Relaxed structures from a DFT study of H at the coincidence interface of Ir(111) with O-terminated α-quartz SiO2(0001)

They can include metastable forms and reference structures, such as a clean host or a free molecule. Learned potentials proposed many of the starting structures, and made any amorphous part.

A slab (HIr77O48Si20), relaxed in r2SCAN with the first 25 atoms held:
146
Lattice="9.5154 2.3545 0 -6.7967 7.0634 0 0 0 35.48" pbc="T T F"
Si 3.661 5.939 15.06
Si 1.976 1.242 15.155
Si 6.921 3.018 15.202
Si -1.114 5.531 15.216
O 3.867 4.544 15.885
O -5.101 6.904 15.916
O 6.925 4.425 15.984
O 2.847 6.952 16.038
O -1.066 4.178 16.082
O 1.692 2.418 16.311
O -1.355 6.789 16.251
O 6.952 1.861 16.377
Ir 4.201 4.455 17.87
Ir -5.232 6.776 17.913
Ir 0.219 2.044 17.989
Ir 2.89 2.078 17.992
Ir 5.61 2.068 18.002
Ir 8.272 2.054 17.991
Ir -3.903 4.432 18.013
Ir -1.19 4.361 18.028
Ir 1.52 4.444 18.036
Ir 6.935 4.45 17.953
Ir -2.529 6.747 17.958
Ir 0.112 6.715 18.015
Ir 2.864 6.812 17.964
O -1.042 1.629 6.498
O 3.725 2.915 6.5
O -4.235 4.856 6.525
O 0.687 6.345 6.506
O -1.4 2.827 7.512
O -4.858 6.005 7.457
O 0.129 7.463 7.52
O 3.142 3.933 7.604
Si -0.588 1.523 8.049
Si 4.139 2.726 8.053
Si -3.882 4.877 8.106
Si 0.963 6.187 8.092
O 0.941 1.604 8.486
O 5.606 3.058 8.576
O -2.449 5.325 8.643
O 2.394 6.426 8.745
O 3.525 1.542 8.959
O 0.171 5.122 9.003
O 8.183 2.906 9.091
O 4.987 6.154 9.125
Si 2.058 1.338 9.614
Si 6.703 2.781 9.724
Si -1.28 5.021 9.708
Si 3.525 6.042 9.822
O -4.832 6.914 10.244
O -1.458 3.533 10.306
O -0.259 8.361 10.317
O 3.297 4.563 10.437
O 1.862 2.391 10.824
O 6.53 3.853 10.93
O -1.37 6.075 10.93
O 3.451 7.104 11.034
Si -2.211 2.787 11.528
Si -5.528 6.184 11.521
Si -0.684 7.403 11.542
Si 2.508 3.675 11.553
O -6.774 7.061 12.05
O 1.282 4.495 12.22
O -3.247 3.759 12.28
O 0.67 7.034 12.347
O -1.773 8.101 12.493
O -1.096 2.327 12.591
O 3.568 3.214 12.677
O -4.46 6.012 12.725
Si -0.341 1.056 13.212
Si 1.255 5.791 13.199
Si -3.582 4.846 13.436
Si 4.418 2.13 13.512
O 2.785 5.934 13.696
O 1.01 1.568 13.915
O -2.245 5.496 14.062
O 8.232 2.719 14.316
O 5.637 2.868 14.255
O 0.322 5.65 14.499
O 3.489 1.396 14.612
O 5.119 6.504 14.637
Ir -1.187 1.298 20.097
Ir 4.239 1.305 20.116
Ir 5.587 3.658 20.106
Ir -3.909 6.012 20.122
Ir 1.524 6.014 20.11
Ir 4.231 6.013 20.139
Ir 2.895 8.373 20.096
Ir 1.534 1.281 20.171
Ir -2.57 3.628 20.159
Ir 0.168 3.636 20.18
Ir 2.902 3.656 20.163
Ir -1.205 5.981 20.188
Ir 0.16 8.354 20.214
Ir -1.199 2.847 22.348
Ir 0.165 0.499 22.351
Ir 1.53 2.849 22.386
Ir 4.241 2.849 22.352
Ir 6.962 2.85 22.381
Ir -2.549 5.207 22.383
Ir 0.163 5.201 22.362
Ir 2.889 5.21 22.361
Ir 5.591 5.195 22.386
Ir -3.918 7.554 22.355
Ir -1.191 7.564 22.391
Ir 1.526 7.559 22.355
Ir 4.243 7.562 22.391
Ir 0.17 2.07 24.595
Ir 2.878 2.068 24.604
Ir 5.598 2.068 24.604
Ir 8.324 2.073 24.601
Ir -3.921 4.423 24.607
Ir -1.197 4.419 24.595
Ir 1.526 4.412 24.599
Ir 4.244 4.417 24.598
Ir 6.966 4.42 24.601
Ir -5.274 6.774 24.59
Ir -2.558 6.778 24.6
Ir 0.169 6.773 24.596
Ir 2.882 6.765 24.585
Ir -1.163 1.302 26.811
Ir 4.215 1.296 26.805
Ir -2.546 3.64 26.791
Ir 0.201 3.627 26.846
Ir 5.607 3.641 26.788
Ir -3.917 5.993 26.797
Ir -1.192 5.991 26.782
Ir 1.53 5.964 26.796
Ir 4.243 5.992 26.803
Ir 0.171 8.348 26.81
Ir 2.887 8.351 26.78
Ir 1.519 1.318 26.857
Ir 2.854 3.614 26.869
Ir 4.289 2.844 28.943
Ir 0.156 5.263 28.941
Ir 0.147 0.462 28.976
Ir -1.239 2.864 28.981
Ir 6.938 2.862 28.977
Ir -2.528 5.219 28.962
Ir 2.907 5.247 28.951
Ir 5.604 5.187 28.966
Ir -3.879 7.518 28.953
Ir -1.204 7.541 28.975
Ir 1.548 7.557 28.976
Ir 4.225 7.573 28.968
H 0.076 2.007 29.847
